Relaxed structures from a DFT study of cyclo[C(CH2CH3)CH(O)CHCHCHCH] adsorbed on Ru(10-11)

They can include metastable forms and reference structures, such as a clean host or a free molecule. Learned potentials proposed many of the starting structures, and made any amorphous part.

A slab (C8H10ORu56), relaxed in rev-vdW-DF2 with the first 28 atoms held:
75
Lattice="9.7555 0 0 -4.8777 9.4871 0 0 0 25" pbc="T T F"
Ru 3.493 0 6
Ru 8.371 1.355 6
Ru 3.493 2.711 6
Ru -1.385 4.066 6
Ru 3.493 5.421 6
Ru -1.385 6.777 6
Ru 3.493 8.132 6
Ru 0.866 0 6.343
Ru 5.743 1.355 6.343
Ru 0.866 2.711 6.343
Ru 5.744 4.066 6.343
Ru 0.866 5.421 6.343
Ru 5.744 6.777 6.343
Ru 0.866 8.132 6.343
Ru 7.241 0 8.058
Ru 2.363 1.355 8.058
Ru 7.241 2.711 8.058
Ru 2.363 4.066 8.058
Ru -2.515 5.421 8.058
Ru 2.363 6.777 8.058
Ru -2.515 8.132 8.058
Ru 4.614 0 8.401
Ru -0.264 1.355 8.401
Ru 4.614 2.711 8.401
Ru -0.264 4.066 8.401
Ru 4.614 5.421 8.401
Ru -0.264 6.777 8.401
Ru 4.614 8.132 8.401
Ru 6.09 1.358 10.143
Ru 1.212 2.721 10.148
Ru 6.104 4.068 10.145
Ru 6.094 6.784 10.145
Ru 1.229 8.135 10.148
Ru 1.224 0.009 10.152
Ru 1.232 5.432 10.153
Ru 3.464 1.357 10.487
Ru 8.343 2.722 10.486
Ru 3.481 4.096 10.501
Ru -1.416 5.421 10.473
Ru 3.519 6.79 10.517
Ru -1.421 8.139 10.475
Ru 3.481 9.472 10.505
Ru 5.023 0.002 12.132
Ru 0.122 1.394 12.134
Ru 4.997 2.693 12.13
Ru 0.149 4.075 12.134
Ru 0.111 6.78 12.116
Ru 4.981 5.404 12.208
Ru 4.986 8.177 12.241
Ru 2.381 0.065 12.438
Ru 7.208 1.363 12.407
Ru 2.343 2.72 12.417
Ru 7.253 4.021 12.43
Ru -2.448 6.777 12.447
Ru 2.326 5.386 12.5
Ru 2.324 8.181 12.488
O 2.664 6.804 14.017
C 4.725 5.556 14.334
C 6.167 5.573 14.402
C -3.599 8.04 14.374
C 4.707 8.104 14.396
C -2.856 6.808 14.525
H -0.295 0.757 14.631
H 4.257 4.639 14.709
H 6.68 4.643 14.704
C 3.958 6.811 14.695
H -3.065 8.966 14.666
H 3.052 9.41 14.9
H -1.884 6.819 15.023
C 4.138 9.339 15.094
H 3.688 6.776 15.773
C 4.405 9.367 16.605
H -4.271 9.345 16.82
H 8.87 0.799 17.046
H 3.939 8.514 17.119

A slab (C8H10ORu56), relaxed in rev-vdW-DF2 with the first 28 atoms held:
75
Lattice="9.7555 0 0 -4.8777 9.4871 0 0 0 25" pbc="T T F"
Ru 3.493 0 6
Ru 8.371 1.355 6
Ru 3.493 2.711 6
Ru -1.385 4.066 6
Ru 3.493 5.421 6
Ru -1.385 6.777 6
Ru 3.493 8.132 6
Ru 0.866 0 6.343
Ru 5.743 1.355 6.343
Ru 0.866 2.711 6.343
Ru 5.744 4.066 6.343
Ru 0.866 5.421 6.343
Ru 5.744 6.777 6.343
Ru 0.866 8.132 6.343
Ru 7.241 0 8.058
Ru 2.363 1.355 8.058
Ru 7.241 2.711 8.058
Ru 2.363 4.066 8.058
Ru -2.515 5.421 8.058
Ru 2.363 6.777 8.058
Ru -2.515 8.132 8.058
Ru 4.614 0 8.401
Ru -0.264 1.355 8.401
Ru 4.614 2.711 8.401
Ru -0.264 4.066 8.401
Ru 4.614 5.421 8.401
Ru -0.264 6.777 8.401
Ru 4.614 8.132 8.401
Ru 1.221 0.004 10.145
Ru 6.097 1.36 10.147
Ru 6.102 4.08 10.138
Ru 6.111 6.78 10.122
Ru 1.224 2.721 10.156
Ru 1.244 5.428 10.194
Ru 1.241 8.138 10.171
Ru 8.349 0.007 10.483
Ru 3.473 1.372 10.489
Ru -1.396 2.72 10.491
Ru 3.476 4.07 10.485
Ru -1.389 5.421 10.47
Ru 3.482 6.795 10.463
Ru -1.39 8.13 10.479
Ru 5.002 0.027 12.134
Ru 0.125 1.327 12.134
Ru 5.024 2.729 12.141
Ru 5.008 5.429 12.128
Ru 5.029 8.144 12.128
Ru 0.135 4.036 12.189
Ru 0.135 6.82 12.182
Ru 2.34 0.007 12.417
Ru 7.216 1.342 12.417
Ru 2.391 2.653 12.424
Ru 7.194 4.055 12.448
Ru -2.567 6.802 12.433
Ru 2.389 8.192 12.491
Ru 2.431 5.364 12.581
C -0.934 4.732 14.093
C -0.986 6.202 14.063
O 2.638 6.867 14.077
C 0.334 4.088 14.339
C 0.21 6.982 14.312
H -1.952 6.667 14.422
H -1.837 4.206 14.5
C 1.576 4.853 14.535
H 0.303 3.072 14.749
H 0.044 8.006 14.666
C 1.481 6.348 14.821
H 2.813 3.117 14.889
H 3.595 4.646 15.288
C 2.632 4.114 15.352
H 1.648 6.609 15.888
C 2.229 3.913 16.82
H 1.292 3.342 16.905
H 2.085 4.877 17.331
H 3.012 3.363 17.361

A slab (C8H10ORu56), relaxed in rev-vdW-DF2 with the first 28 atoms held:
75
Lattice="9.7555 0 0 -4.8777 9.4871 0 0 0 25" pbc="T T F"
Ru 3.493 0 6
Ru 8.371 1.355 6
Ru 3.493 2.711 6
Ru -1.385 4.066 6
Ru 3.493 5.421 6
Ru -1.385 6.777 6
Ru 3.493 8.132 6
Ru 0.866 0 6.343
Ru 5.743 1.355 6.343
Ru 0.866 2.711 6.343
Ru 5.744 4.066 6.343
Ru 0.866 5.421 6.343
Ru 5.744 6.777 6.343
Ru 0.866 8.132 6.343
Ru 7.241 0 8.058
Ru 2.363 1.355 8.058
Ru 7.241 2.711 8.058
Ru 2.363 4.066 8.058
Ru -2.515 5.421 8.058
Ru 2.363 6.777 8.058
Ru -2.515 8.132 8.058
Ru 4.614 0 8.401
Ru -0.264 1.355 8.401
Ru 4.614 2.711 8.401
Ru -0.264 4.066 8.401
Ru 4.614 5.421 8.401
Ru -0.264 6.777 8.401
Ru 4.614 8.132 8.401
Ru 6.089 1.355 10.141
Ru 1.214 2.721 10.143
Ru 6.104 4.068 10.144
Ru 1.233 5.43 10.15
Ru 6.093 6.786 10.147
Ru 1.228 8.135 10.149
Ru 1.219 0.006 10.158
Ru 3.464 1.354 10.486
Ru 8.344 2.717 10.487
Ru 3.481 4.095 10.495
Ru -1.415 5.419 10.47
Ru 3.522 6.797 10.523
Ru -1.425 8.138 10.474
Ru 3.48 9.469 10.513
Ru 0.126 1.397 12.142
Ru 4.998 2.693 12.127
Ru 0.144 4.075 12.128
Ru 0.108 6.782 12.114
Ru 0.143 9.486 12.133
Ru 4.982 5.402 12.203
Ru 4.999 8.183 12.29
Ru 2.389 0.066 12.436
Ru 7.201 1.36 12.403
Ru 2.35 2.725 12.41
Ru 7.252 4.019 12.428
Ru -2.449 6.773 12.445
Ru 2.322 5.375 12.492
Ru 2.323 8.172 12.49
O 2.632 6.759 14.02
C 4.711 5.52 14.322
H -0.003 1.521 14.399
C 6.152 5.568 14.387
C -3.677 8.042 14.417
C -2.9 6.819 14.514
C 4.637 8.076 14.469
H 4.263 4.589 14.687
H 6.687 4.649 14.686
C 3.92 6.751 14.705
H -3.144 8.965 14.705
H 2.943 9.369 14.844
H -1.93 6.846 15.018
C 3.957 9.2 15.257
C -0.204 1.045 15.386
H 3.644 6.682 15.782
H 0.766 0.962 15.9
H -0.826 1.76 15.946
H 3.79 8.8 16.279

A slab (C8H10ORu56), relaxed in rev-vdW-DF2 with the first 28 atoms held:
75
Lattice="9.7555 0 0 -4.8777 9.4871 0 0 0 25" pbc="T T F"
Ru 3.493 0 6
Ru 8.371 1.355 6
Ru 3.493 2.711 6
Ru -1.385 4.066 6
Ru 3.493 5.421 6
Ru -1.385 6.777 6
Ru 3.493 8.132 6
Ru 0.866 0 6.343
Ru 5.743 1.355 6.343
Ru 0.866 2.711 6.343
Ru 5.744 4.066 6.343
Ru 0.866 5.421 6.343
Ru 5.744 6.777 6.343
Ru 0.866 8.132 6.343
Ru 7.241 0 8.058
Ru 2.363 1.355 8.058
Ru 7.241 2.711 8.058
Ru 2.363 4.066 8.058
Ru -2.515 5.421 8.058
Ru 2.363 6.777 8.058
Ru -2.515 8.132 8.058
Ru 4.614 0 8.401
Ru -0.264 1.355 8.401
Ru 4.614 2.711 8.401
Ru -0.264 4.066 8.401
Ru 4.614 5.421 8.401
Ru -0.264 6.777 8.401
Ru 4.614 8.132 8.401
Ru 1.213 0.009 10.146
Ru 6.106 1.358 10.144
Ru 6.09 4.069 10.14
Ru 1.213 5.432 10.147
Ru 6.104 6.778 10.145
Ru 1.224 2.72 10.151
Ru 1.234 8.141 10.153
Ru 8.396 0.015 10.524
Ru 3.456 1.363 10.473
Ru 8.362 2.693 10.507
Ru 3.466 4.066 10.488
Ru -1.413 5.43 10.489
Ru 3.482 6.806 10.501
Ru -1.416 8.132 10.473
Ru 5.024 2.709 12.127
Ru 0.124 4.106 12.136
Ru 4.998 5.4 12.128
Ru 0.151 6.785 12.135
Ru 0.113 9.485 12.114
Ru 4.985 8.111 12.214
Ru 0.101 1.41 12.257
Ru 2.43 0.001 12.44
Ru 2.383 2.775 12.436
Ru 7.215 4.071 12.413
Ru 2.344 5.429 12.417
Ru -2.503 6.733 12.43
Ru 7.205 1.39 12.485
Ru 2.328 8.096 12.506
O 7.547 0.025 14.033
C 1.316 1.193 14.35
C 4.704 8.239 14.34
C -0.14 1.306 14.415
C -3.611 8.214 14.389
H 7.248 3.155 14.543
C -2.85 9.433 14.513
C 8.845 0.022 14.707
H 1.87 2.1 14.664
H -3.118 7.271 14.685
H 4.209 7.331 14.705
H -0.024 3.404 14.899
H -1.879 9.422 15.015
C -0.544 2.506 15.284
C 7.739 2.827 15.488
H 7.157 1.963 15.844
H 3.704 9.48 15.79
H 7.626 3.649 16.21
H -0.108 2.309 16.287

A slab (C8H10ORu56), relaxed in rev-vdW-DF2 with the first 28 atoms held:
75
Lattice="9.7555 0 0 -4.8777 9.4871 0 0 0 25" pbc="T T F"
Ru 3.493 0 6
Ru 8.371 1.355 6
Ru 3.493 2.711 6
Ru -1.385 4.066 6
Ru 3.493 5.421 6
Ru -1.385 6.777 6
Ru 3.493 8.132 6
Ru 0.866 0 6.343
Ru 5.743 1.355 6.343
Ru 0.866 2.711 6.343
Ru 5.744 4.066 6.343
Ru 0.866 5.421 6.343
Ru 5.744 6.777 6.343
Ru 0.866 8.132 6.343
Ru 7.241 0 8.058
Ru 2.363 1.355 8.058
Ru 7.241 2.711 8.058
Ru 2.363 4.066 8.058
Ru -2.515 5.421 8.058
Ru 2.363 6.777 8.058
Ru -2.515 8.132 8.058
Ru 4.614 0 8.401
Ru -0.264 1.355 8.401
Ru 4.614 2.711 8.401
Ru -0.264 4.066 8.401
Ru 4.614 5.421 8.401
Ru -0.264 6.777 8.401
Ru 4.614 8.132 8.401
Ru 6.087 1.359 10.142
Ru 1.211 2.718 10.137
Ru 1.209 5.433 10.091
Ru 1.215 8.134 10.111
Ru 6.105 4.072 10.159
Ru 6.109 6.786 10.191
Ru -3.655 9.486 10.164
Ru 3.464 1.355 10.491
Ru 8.346 2.722 10.486
Ru 3.474 4.09 10.489
Ru -1.402 5.428 10.481
Ru 3.487 6.787 10.51
Ru -1.412 8.136 10.489
Ru 3.485 9.469 10.497
Ru 0.123 1.401 12.132
Ru 5.013 2.686 12.139
Ru 0.164 4.086 12.127
Ru 0.148 6.779 12.114
Ru 0.159 9.481 12.133
Ru 5.003 5.408 12.157
Ru 5.043 8.136 12.215
Ru 2.394 0.067 12.45
Ru 7.218 1.365 12.408
Ru 2.348 2.716 12.406
Ru 7.27 4.008 12.436
Ru 2.334 5.422 12.518
Ru -2.414 6.751 12.489
Ru 2.328 8.163 12.504
C 4.931 5.499 14.291
C 3.472 5.604 14.394
O -2.669 6.585 14.409
C 5.145 8.023 14.365
C 3.685 8.101 14.363
C 2.855 6.915 14.469
H -2.843 9.302 14.544
H 0.457 0.661 14.654
H 5.326 4.552 14.691
H 3.255 9.038 14.744
C 5.734 6.682 14.811
H 2.939 4.778 14.886
H 1.909 7.003 15.005
C -3.892 9.226 14.959
H 5.738 6.64 15.927
C -3.734 9.218 16.486
H 1.56 0.689 16.827
H -3.061 8.417 16.82
H 5.044 9.077 16.972
